Relaxed surfaces of BiNaK2O4 (P2/c)

Miller indices refer to the conventional cell with roughly a = 6.5 Å, b = 6.8 Å, c = 5.8 Å, beta = 108.0°. A slab's termination, or an adsorbate's site, needn't be the most stable one. Unless it was free, the lattice is the bulk crystal's, which may come from another functional.

A (10-1) slab (6 Bi, 12 K, 6 Na and 24 O atoms), relaxed in r2SCAN+rVV10:
48
Lattice="6.826 0 0 0 7.1975 0 0 0 28.4823" pbc="T T F"
K 0.815 5.918 7.502
O 2.324 0.903 7.848
O 6.258 3.64 7.751
K 4.136 6.11 7.828
Na 4.285 2.383 8.114
O 2.391 3.856 8.067
Bi 0.955 2.368 8.208
O 6.192 0.76 8.384
O 0.803 2.239 10.31
O 4.496 6.459 10.438
Bi 5.945 0.719 10.519
O 4.555 2.231 10.517
K 6.039 4.375 10.452
K 2.739 4.488 10.513
Na 2.651 0.754 10.577
O 0.733 6.475 10.826
O 6.11 0.711 12.706
O 2.328 0.731 13.013
K 0.82 2.843 12.995
K 4.106 2.858 12.979
O 2.326 4.957 13.023
Bi 0.911 6.442 13.015
Na 4.212 6.442 13.016
O 6.119 4.96 13.284
O 0.707 6.417 15.199
K 2.72 1.321 15.503
K 6.006 1.336 15.488
O 4.498 3.448 15.469
Na 2.614 4.934 15.466
Bi 5.915 4.935 15.467
O 4.5 6.419 15.459
O 0.716 3.468 15.776
O 6.093 4.902 17.656
Na 4.175 3.425 17.905
O 2.271 1.948 17.965
Bi 0.881 3.46 17.963
O 2.33 4.918 18.045
K 4.087 6.889 17.97
K 0.787 7.001 18.03
O 6.023 1.94 18.173
O 0.634 3.419 20.099
Bi 5.871 1.811 20.274
O 4.435 0.323 20.415
Na 2.541 1.796 20.368
O 4.502 3.276 20.634
O 0.568 0.539 20.732
K 2.69 5.266 20.654
K 6.011 5.459 20.98

A (011) slab (6 Bi, 12 K, 6 Na and 24 O atoms), relaxed in r2SCAN+rVV10:
48
Lattice="6.4716 0 0 1.8239 8.7634 0 0 0 27.5947" pbc="T T F"
K 2.79 3.827 7.612
O 7.623 5.802 8.024
Na 6.76 8.064 8.096
O 4.061 1.569 8.255
K 1.864 0.423 8.605
O 6.753 3.078 8.999
O 5.02 6.858 8.959
Bi 6.128 5.153 9.235
O 6.096 0.165 9.908
Bi 5.112 1.979 9.944
O 4.357 4.09 9.895
K 2.786 6.477 10.131
K 1.942 3.321 11.007
O 6.938 5.534 11.046
O 3.478 1.22 11.232
Na 5.996 7.719 11.171
O 5.849 2.427 11.974
K 0.96 0.33 12.148
Na 5.091 4.751 12.301
O 4.144 6.936 12.572
O 3.26 3.521 13.217
Bi 4.201 1.698 13.252
K 1.871 5.933 13.265
O 6.767 8.386 13.336
O 2.529 0.672 14.258
K 0.953 3.125 14.329
Bi 5.094 7.359 14.343
O 6.036 5.536 14.377
O 5.152 2.122 15.022
Na 4.205 4.306 15.294
K 1.864 8.728 15.447
O 3.447 6.631 15.621
Na 3.299 1.339 16.424
O 5.817 7.838 16.363
O 2.358 3.524 16.548
K 7.353 5.737 16.588
K 6.51 2.581 17.464
O 1.375 0.129 17.686
O 4.939 4.968 17.7
Bi 4.184 7.079 17.651
Bi 3.168 3.905 18.36
O 4.276 2.2 18.635
O 2.542 5.979 18.596
K 7.431 8.635 18.99
O 5.234 7.489 19.34
Na 2.536 0.994 19.499
O 1.673 3.255 19.571
K 6.505 5.231 19.983

A (021) slab (8 Bi, 16 K, 8 Na and 32 O atoms), relaxed in r2SCAN+rVV10:
64
Lattice="6.4716 0 0 -2.8239 12.9385 0 0 0 27.9653" pbc="T T F"
K -1.601 12.146 7.464
K 3.102 2.602 8.043
O 3.487 0.072 8.11
O 2.981 10.978 8.818
O 0.025 1.044 8.906
O 1.159 3.855 9.062
Bi 2.037 12.637 9.537
Na 1.315 9.5 9.674
Na 0.357 5.906 9.83
Bi -0.375 2.863 9.959
O 4.97 4.568 10.125
O 4.316 1.702 10.381
O -0.343 8.018 10.565
O 0.521 11.402 10.568
K 1.845 0.534 10.85
K -1.9 10.2 10.776
K 3.842 6.829 10.878
K 2.791 3.797 11.295
O 2.957 12.274 11.547
O 0.462 2.619 11.78
O 1.474 6.15 11.886
O 2.131 9.178 11.851
Bi 0.497 7.876 12.455
Bi 1.335 11.195 12.53
Na 5.074 1.443 12.666
Na -0.419 4.633 12.651
O -0.317 9.815 13.052
O 0.402 12.924 13.117
O -1.171 6.771 13.371
O 4.189 3.466 13.639
K 3.715 8.816 13.888
K -1.926 12.187 13.948
K 1.926 2.218 14.017
K 2.757 5.589 14.077
O 2.283 10.939 14.326
O 1.171 7.634 14.594
O 6.07 1.48 14.848
O 0.317 4.59 14.913
Na 4.221 0.024 15.299
Na 0.419 9.772 15.314
Bi 5.136 3.209 15.435
Bi -0.497 6.529 15.511
O 4.341 5.227 16.114
O -1.474 8.255 16.079
O -0.462 11.785 16.185
O 3.514 2.131 16.419
K 3.681 10.608 16.67
K 0.979 0.932 17.115
K 2.629 7.576 17.087
K 1.9 4.205 17.19
O -0.521 3.003 17.398
O 0.343 6.387 17.4
O 2.155 12.703 17.584
O 1.502 9.837 17.84
Bi 0.375 11.541 18.007
Na -0.357 8.498 18.136
Na 5.157 4.905 18.291
Bi 4.435 1.768 18.428
O -1.159 10.55 18.903
O 2.799 0.423 19.059
O 3.49 3.427 19.147
O 5.809 1.394 19.855
K 3.37 11.803 19.923
K 1.601 2.259 20.501

A (010) slab (4 Bi, 8 K, 4 Na and 16 O atoms), relaxed in r2SCAN+rVV10:
32
Lattice="5.7904 0 0 -2.0384 6.1422 0 0 0 27.8195" pbc="T T F"
K 3.324 3.071 7.744
Na 1.448 0 8.074
O 5.168 1.253 8.177
O 1.479 4.889 8.177
Bi 4.343 0 9.556
K 0.428 3.071 9.614
O 2.47 1.145 9.773
O -1.613 4.997 9.773
O 5.371 1.106 11.199
O 1.276 5.036 11.199
K 3.324 3.071 11.325
Bi 1.448 0 11.411
O 2.234 1.265 12.822
O -1.377 4.878 12.822
Na 4.343 0 13.108
K 0.428 3.071 13.194
K 3.324 3.071 14.625
Na 1.448 0 14.712
O 5.129 1.265 14.997
O 1.518 4.878 14.997
Bi 4.343 0 16.408
K 0.428 3.071 16.494
O 2.476 1.106 16.621
O -1.619 5.036 16.621
O 5.365 1.145 18.047
O 1.282 4.997 18.047
K 3.324 3.071 18.206
Bi 1.448 0 18.263
O 2.273 1.253 19.642
O -1.416 4.889 19.642
Na 4.343 0 19.745
K 0.428 3.071 20.075

A (10-1) slab (10 Bi, 20 K, 10 Na and 40 O atoms), relaxed in r2SCAN+rVV10 with the first 32 atoms held:
80
Lattice="6.826 0 0 0 7.1975 0 0 0 38.3651" pbc="T T F"
O 0.712 6.42 15.192
K 2.717 1.335 15.476
K 6.003 1.335 15.476
O 4.501 3.443 15.486
Na 2.618 4.934 15.476
Bi 5.916 4.934 15.476
O 4.501 6.424 15.467
O 0.712 3.447 15.761
O 6.114 4.911 17.663
Bi 0.91 3.424 17.947
Na 4.208 3.424 17.947
O 2.325 4.915 17.938
K 0.823 7.023 17.947
K 4.109 7.023 17.947
O 2.325 1.934 17.957
O 6.114 1.938 18.232
O 0.712 3.402 20.134
O 4.501 0.425 20.427
Na 2.618 1.915 20.418
Bi 5.916 1.915 20.418
O 4.501 3.406 20.409
K 2.717 5.514 20.418
K 6.003 5.514 20.418
O 0.712 0.429 20.702
O 6.114 1.892 22.604
Bi 0.91 0.406 22.889
Na 4.208 0.406 22.889
O 2.325 1.896 22.879
K 0.823 4.005 22.889
K 4.109 4.005 22.889
O 2.325 6.113 22.898
O 6.114 6.117 23.173
K 0.81 5.914 7.501
O 6.254 3.637 7.748
O 2.319 0.899 7.847
K 4.13 6.109 7.825
Na 4.28 2.38 8.113
O 2.386 3.852 8.064
Bi 0.95 2.364 8.206
O 6.187 0.757 8.383
O 0.798 2.237 10.307
K 6.034 4.374 10.449
O 4.491 6.457 10.435
Bi 5.939 0.716 10.518
O 4.551 2.23 10.517
K 2.734 4.488 10.509
Na 2.647 0.755 10.578
O 0.727 6.471 10.823
O 6.107 0.709 12.705
O 2.325 0.728 13.001
K 0.817 2.844 12.987
K 4.11 2.87 12.98
O 2.326 4.955 13.021
Bi 0.909 6.438 13.012
Na 4.21 6.442 13.019
O 6.115 4.96 13.289
O 0.711 0.38 25.076
O 4.5 0.384 25.345
Na 2.616 6.095 25.347
K 2.716 2.47 25.385
K 6.009 2.496 25.378
O 4.501 4.611 25.364
Bi 5.917 6.099 25.353
O 0.719 4.63 25.66
O 6.099 6.066 27.542
O 2.275 3.11 27.848
Bi 0.886 4.623 27.847
Na 4.179 4.585 27.787
K 4.092 0.851 27.856
K 0.792 0.966 27.916
O 2.335 6.081 27.93
O 6.028 3.103 28.058
O 0.639 4.582 29.983
Bi 5.876 2.975 30.159
O 4.44 1.487 30.301
Na 2.546 2.959 30.252
O 4.507 4.44 30.518
K 2.696 6.428 30.54
O 0.572 1.703 30.618
K 6.016 6.623 30.864
